Relaxed structures: Pm-3n Cr3Si(111) on P63mc AlN(0001)A

1 cell of Cr3Si(111) on 4 of AlN(0001)A, with [1-10] along [11-20]; the film is strained by −1.8% and −1.8% in the plane and +1.1% along its normal. The learned potential PET-MAD placed the film on the substrate, for up to three pairs of terminations. DFT then relaxed up to 6 Å on each side of the interface, with the rest of the substrate held and the rest of the film rigid, and the same atoms of each slab alone.

The interface (36 Al, 27 Cr, 36 N and 9 Si atoms), relaxed in r2SCAN+rVV10:
108
Lattice="6.2031 0 0 -3.1016 5.3721 0 0 0 48" pbc="T T F"
Al -1.546 2.681 7.098
N 4.655 1.018 7.941
N -0.107 3.517 7.942
N 3.211 3.513 7.944
N 1.551 0.893 8.18
Al 1.553 4.474 8.344
Al 0.09 1.737 8.7
Al 3.015 1.736 8.7
Al -1.551 4.574 8.699
N 1.552 4.478 10.359
N -0.014 1.797 10.563
N 3.109 1.798 10.564
N -1.55 4.465 10.561
Al 1.548 0.896 11.115
Al 4.65 0.883 11.099
Al 0.013 3.588 11.098
Al 3.09 3.588 11.099
N 1.551 0.895 12.993
N 4.652 0.895 12.993
N 0 3.581 12.993
N 3.102 3.581 12.993
Al 0 1.791 13.581
Al 3.102 1.791 13.581
Al -1.551 4.477 13.581
Al 1.551 4.477 13.581
N 0 1.791 15.479
N 3.102 1.791 15.479
N -1.551 4.477 15.479
N 1.551 4.477 15.479
Al 1.551 0.895 16.067
Al 4.652 0.895 16.067
Al 0 3.581 16.067
Al 3.102 3.581 16.067
N 1.551 0.895 17.965
N 4.652 0.895 17.965
N 0 3.581 17.965
N 3.102 3.581 17.965
Al 0 1.791 18.553
Al 3.102 1.791 18.553
Al -1.551 4.477 18.553
Al 1.551 4.477 18.553
N 0 1.791 20.451
N 3.102 1.791 20.451
N -1.551 4.477 20.451
N 1.551 4.477 20.451
Al 1.551 0.895 21.039
Al 4.652 0.895 21.039
Al 0 3.581 21.039
Al 3.102 3.581 21.039
N 1.551 0.895 22.936
N 4.652 0.895 22.936
N 0 3.581 22.936
N 3.102 3.581 22.936
Al -0.008 1.803 23.521
Al 3.116 1.791 23.521
Al -1.557 4.464 23.521
Al 1.551 4.477 23.536
N 0.003 1.84 25.415
N 3.143 1.764 25.415
N -1.594 4.455 25.415
N 1.551 4.477 25.44
Al 1.551 0.896 25.885
Al 4.712 0.883 26.05
Al 3.062 3.537 26.05
Al -0.018 3.64 26.05
N 1.551 0.896 27.717
N 4.865 0.961 27.956
N 3.053 3.366 27.955
N -0.16 3.734 27.955
Al 3.132 1.516 28.413
Al 0.225 1.956 28.416
Al -1.803 4.589 28.414
Cr 4.981 0.401 29.771
Cr 2.513 3.543 29.774
Cr 0.268 4.118 29.772
Si -1.548 2.689 30.651
Cr 3.029 0.822 31.116
Cr 0.88 2.213 31.117
Cr -2.355 5.027 31.116
Si 1.553 4.478 31.891
Cr -0.748 1.354 32.477
Cr 3.097 2.659 32.476
Cr -0.795 4.053 32.474
Si 1.552 0.898 33.122
Cr 3.876 0.46 33.792
Cr 0.771 3.129 33.793
Cr 3.115 4.478 33.79
Si -1.549 2.69 34.448
Cr 0.007 0.894 35.085
Cr 2.321 2.237 35.085
Cr -0.775 4.937 35.087
Si 1.553 4.48 35.74
Cr 3.88 1.333 36.41
Cr 0.011 2.697 36.411
Cr 3.867 4.035 36.41
Si 1.552 0.898 37.091
Cr 5.41 0.438 37.686
Cr 2.326 3.158 37.685
Cr 0.021 4.468 37.684
Si -1.549 2.689 38.293
Cr 3.099 0.985 39.08
Cr 0.704 2.196 39.078
Cr -2.248 4.887 39.076
Si 1.55 4.48 39.599
Cr 5.412 1.361 40.222
Cr 3.129 2.696 40.223
Cr -0.781 4.005 40.224
Si 1.549 0.897 41.006

The strained slab of Pm-3n Cr3Si(111) alone (27 Cr and 9 Si atoms), relaxed in r2SCAN+rVV10:
36
Lattice="6.2031 0 0 -3.1016 5.3721 0 0 0 24" pbc="T T F"
Cr 2.351 3.231 6.449
Cr 0.077 4.415 6.449
Cr 5.349 0.427 6.453
Si -1.548 2.692 6.964
Cr 3.086 0.798 7.556
Cr 0.877 2.271 7.556
Cr -2.397 4.996 7.561
Si 1.556 4.48 8.387
Cr -0.777 1.387 8.967
Cr 3.144 2.676 8.965
Cr -0.799 4.007 8.965
Si 1.558 0.899 9.552
Cr 3.887 0.47 10.252
Cr 0.761 3.13 10.254
Cr 3.122 4.469 10.254
Si -1.546 2.691 10.95
Cr 0.022 0.895 11.556
Cr 2.32 2.229 11.557
Cr -0.775 4.945 11.559
Si 1.557 4.481 12.211
Cr 3.884 1.334 12.881
Cr 0.015 2.698 12.881
Cr 3.871 4.037 12.88
Si 1.556 0.899 13.561
Cr 5.414 0.439 14.156
Cr 2.33 3.159 14.156
Cr 0.024 4.47 14.154
Si -1.545 2.69 14.764
Cr 0.707 2.197 15.548
Cr -2.244 4.888 15.547
Cr 3.103 0.986 15.551
Si 1.554 4.481 16.069
Cr 5.415 1.362 16.693
Cr 3.133 2.697 16.693
Cr -0.777 4.006 16.695
Si 1.553 0.898 17.476

The interface (36 Al, 27 Cr, 36 N and 9 Si atoms), relaxed in r2SCAN+rVV10:
108
Lattice="6.2031 0 0 -3.1016 5.3721 0 0 0 48" pbc="T T F"
N 1.55 0.866 7.342
N -0.026 3.592 7.341
N 3.122 3.594 7.339
Al -1.552 4.475 7.788
Al 0.213 1.912 7.875
Al 2.885 1.915 7.874
Al 1.548 4.227 7.874
N -0.023 1.776 9.729
N 3.123 1.777 9.728
N 1.55 4.501 9.728
N -1.551 4.476 9.757
Al 1.55 0.866 10.303
Al 4.651 0.894 10.329
Al -0.026 3.595 10.303
Al 3.126 3.595 10.303
N 1.551 0.895 12.2
N 4.652 0.895 12.2
N 0 3.581 12.2
N 3.102 3.581 12.2
Al 0 1.791 12.788
Al 3.102 1.791 12.788
Al -1.551 4.477 12.788
Al 1.551 4.477 12.788
N 0 1.791 14.686
N 3.102 1.791 14.686
N -1.551 4.477 14.686
N 1.551 4.477 14.686
Al 1.551 0.895 15.274
Al 4.652 0.895 15.274
Al 0 3.581 15.274
Al 3.102 3.581 15.274
N 1.551 0.895 17.172
N 4.652 0.895 17.172
N 0 3.581 17.172
N 3.102 3.581 17.172
Al 0 1.791 17.76
Al 3.102 1.791 17.76
Al -1.551 4.477 17.76
Al 1.551 4.477 17.76
N 0 1.791 19.658
N 3.102 1.791 19.658
N -1.551 4.477 19.658
N 1.551 4.477 19.658
Al 1.551 0.895 20.246
Al 4.652 0.895 20.246
Al 0 3.581 20.246
Al 3.102 3.581 20.246
N 1.551 0.895 22.144
N 4.652 0.895 22.144
N 0 3.581 22.144
N 3.102 3.581 22.144
Al 0 1.791 22.732
Al 3.102 1.791 22.732
Al -1.551 4.477 22.732
Al 1.551 4.477 22.732
N 0.01 1.804 24.631
N 3.1 1.785 24.632
N -1.58 4.471 24.631
N 1.57 4.473 24.648
Al 1.555 0.884 25.221
Al 4.659 0.907 25.188
Al -0.015 3.61 25.181
Al 3.105 3.55 25.276
N 1.543 0.884 27.11
N 4.691 0.931 27.07
N -0.033 3.657 27.052
N 3.092 3.496 27.262
Al 0.034 1.872 27.577
Al 1.536 4.525 27.622
Al 3.121 1.618 27.848
Al -1.569 4.517 27.857
N -0.045 2.118 29.418
Cr 2.654 3.389 29.644
Cr 5.508 0.403 29.942
Cr 0.215 4.149 29.854
Si 4.711 2.579 30.454
Cr 3.243 0.692 30.91
Cr 1.076 2.057 31.003
Cr -2.199 4.83 30.998
Si 1.708 4.31 31.762
Cr -0.574 1.217 32.377
Cr 3.285 2.533 32.388
Cr -0.614 3.846 32.372
Si 1.747 0.73 32.986
Cr 4.052 0.304 33.659
Cr 0.941 2.973 33.667
Cr 3.291 4.318 33.666
Si -1.374 2.533 34.36
Cr 0.186 0.739 34.967
Cr 2.499 2.075 34.977
Cr -0.599 4.786 34.975
Si 1.729 4.323 35.626
Cr 4.056 1.176 36.296
Cr 0.188 2.54 36.296
Cr -2.16 3.879 36.295
Si 1.728 0.742 36.976
Cr 5.586 0.281 37.571
Cr 2.502 3.001 37.571
Cr 0.197 4.312 37.569
Si -1.373 2.532 38.179
Cr 3.275 0.829 38.966
Cr 0.879 2.039 38.964
Cr -2.072 4.73 38.962
Si 1.727 4.323 39.484
Cr -0.615 1.204 40.108
Cr 3.305 2.54 40.108
Cr -0.605 3.848 40.11
Si 1.725 0.74 40.891

The interface (36 Al, 27 Cr, 36 N and 9 Si atoms), relaxed in r2SCAN+rVV10:
108
Lattice="6.2031 0 0 -3.1016 5.3721 0 0 0 48" pbc="T T F"
N 1.55 0.866 7.247
N -0.026 3.592 7.246
N 3.122 3.594 7.244
Al -1.552 4.475 7.693
Al 0.213 1.912 7.78
Al 2.885 1.915 7.779
Al 1.548 4.227 7.779
N -0.023 1.776 9.634
N 3.123 1.777 9.633
N 1.55 4.501 9.633
N -1.551 4.476 9.662
Al 1.55 0.866 10.208
Al 4.651 0.894 10.234
Al -0.026 3.595 10.208
Al 3.126 3.595 10.208
N 1.551 0.895 12.105
N 4.652 0.895 12.105
N 0 3.581 12.105
N 3.102 3.581 12.105
Al 0 1.791 12.694
Al 3.102 1.791 12.694
Al -1.551 4.477 12.694
Al 1.551 4.477 12.694
N 0 1.791 14.591
N 3.102 1.791 14.591
N -1.551 4.477 14.591
N 1.551 4.477 14.591
Al 1.551 0.895 15.179
Al 4.652 0.895 15.179
Al 0 3.581 15.179
Al 3.102 3.581 15.179
N 1.551 0.895 17.077
N 4.652 0.895 17.077
N 0 3.581 17.077
N 3.102 3.581 17.077
Al 0 1.791 17.665
Al 3.102 1.791 17.665
Al -1.551 4.477 17.665
Al 1.551 4.477 17.665
N 0 1.791 19.563
N 3.102 1.791 19.563
N -1.551 4.477 19.563
N 1.551 4.477 19.563
Al 1.551 0.895 20.151
Al 4.652 0.895 20.151
Al 0 3.581 20.151
Al 3.102 3.581 20.151
N 1.551 0.895 22.049
N 4.652 0.895 22.049
N 0 3.581 22.049
N 3.102 3.581 22.049
Al 0 1.791 22.637
Al 3.102 1.791 22.637
Al -1.551 4.477 22.637
Al 1.551 4.477 22.637
N 0.001 1.791 24.53
N 3.093 1.803 24.543
N -1.556 4.463 24.543
N 1.567 4.48 24.543
Al 1.549 0.884 25.102
Al 4.645 0.904 25.103
Al 0.012 3.586 25.102
Al 3.102 3.582 25.17
N 1.536 0.863 26.985
N 4.635 0.929 26.986
N 0.039 3.585 26.985
N 3.103 3.582 27.167
Al 0.003 1.793 27.535
Al 3.062 1.731 27.657
Al -1.476 4.472 27.656
Al 1.521 4.545 27.657
N 0.01 1.797 29.363
Si 3.111 0.009 29.832
Cr 5.537 0.46 30.538
Cr 1.507 1.881 30.538
Cr -0.805 3.056 30.54
Si 3.113 3.588 31.194
Cr 1.577 0.096 31.789
Cr 3.958 1.29 31.79
Cr 0.7 4.008 31.787
Si 0.012 1.798 32.524
Cr 2.348 2.264 33.153
Cr -1.558 3.588 33.154
Cr 2.35 4.915 33.155
Si 3.112 0.007 33.75
Cr 0.784 0.443 34.431
Cr 4.653 1.804 34.432
Cr 0.799 3.148 34.433
Si 3.114 3.588 35.115
Cr 4.66 0.006 35.752
Cr 2.341 1.347 35.753
Cr -0.762 4.043 35.752
Si 0.011 1.8 36.381
Cr 3.904 2.238 37.044
Cr 1.547 3.581 37.045
Cr -2.316 4.951 37.046
Si 3.112 0.009 37.719
Cr 5.458 0.478 38.34
Cr 1.534 1.805 38.343
Cr -0.755 3.115 38.341
Si 3.113 3.591 38.877
Cr 3.794 1.397 39.726
Cr 0.872 4.098 39.72
Cr -1.531 5.275 39.724
Si 0.012 1.798 40.306
Cr 2.353 2.321 40.806
Cr -1.606 3.561 40.805
Cr 2.391 4.884 40.805

The strained slab of Pm-3n Cr3Si(111) alone (27 Cr and 9 Si atoms), relaxed in r2SCAN+rVV10:
36
Lattice="6.2031 0 0 -3.1016 5.3721 0 0 0 24" pbc="T T F"
Si 3.118 0.013 6.536
Cr 1.52 1.875 7.249
Cr 5.535 0.46 7.253
Cr -0.804 3.072 7.254
Si 3.115 3.591 7.886
Cr 1.57 0.113 8.427
Cr 3.98 1.298 8.428
Cr 0.698 3.991 8.423
Si 0.016 1.802 9.193
Cr 2.348 2.261 9.824
Cr -1.55 3.59 9.824
Cr 2.352 4.921 9.826
Si 3.116 0.009 10.407
Cr 0.79 0.443 11.095
Cr 4.654 1.805 11.096
Cr 0.804 3.153 11.097
Si 3.118 3.59 11.785
Cr 4.664 0.008 12.42
Cr 2.344 1.348 12.421
Cr -0.759 4.044 12.421
Si 0.015 1.802 13.049
Cr 3.908 2.24 13.713
Cr 1.55 3.583 13.713
Cr -2.312 4.953 13.714
Si 3.116 0.011 14.388
Cr 5.462 0.479 15.008
Cr 1.538 1.807 15.011
Cr -0.752 3.116 15.009
Si 3.116 3.593 15.545
Cr 3.797 1.399 16.395
Cr 0.876 4.1 16.389
Cr -1.528 5.277 16.393
Si 0.015 1.8 16.975
Cr 2.356 2.323 17.474
Cr -1.603 3.563 17.473
Cr 2.395 4.886 17.474
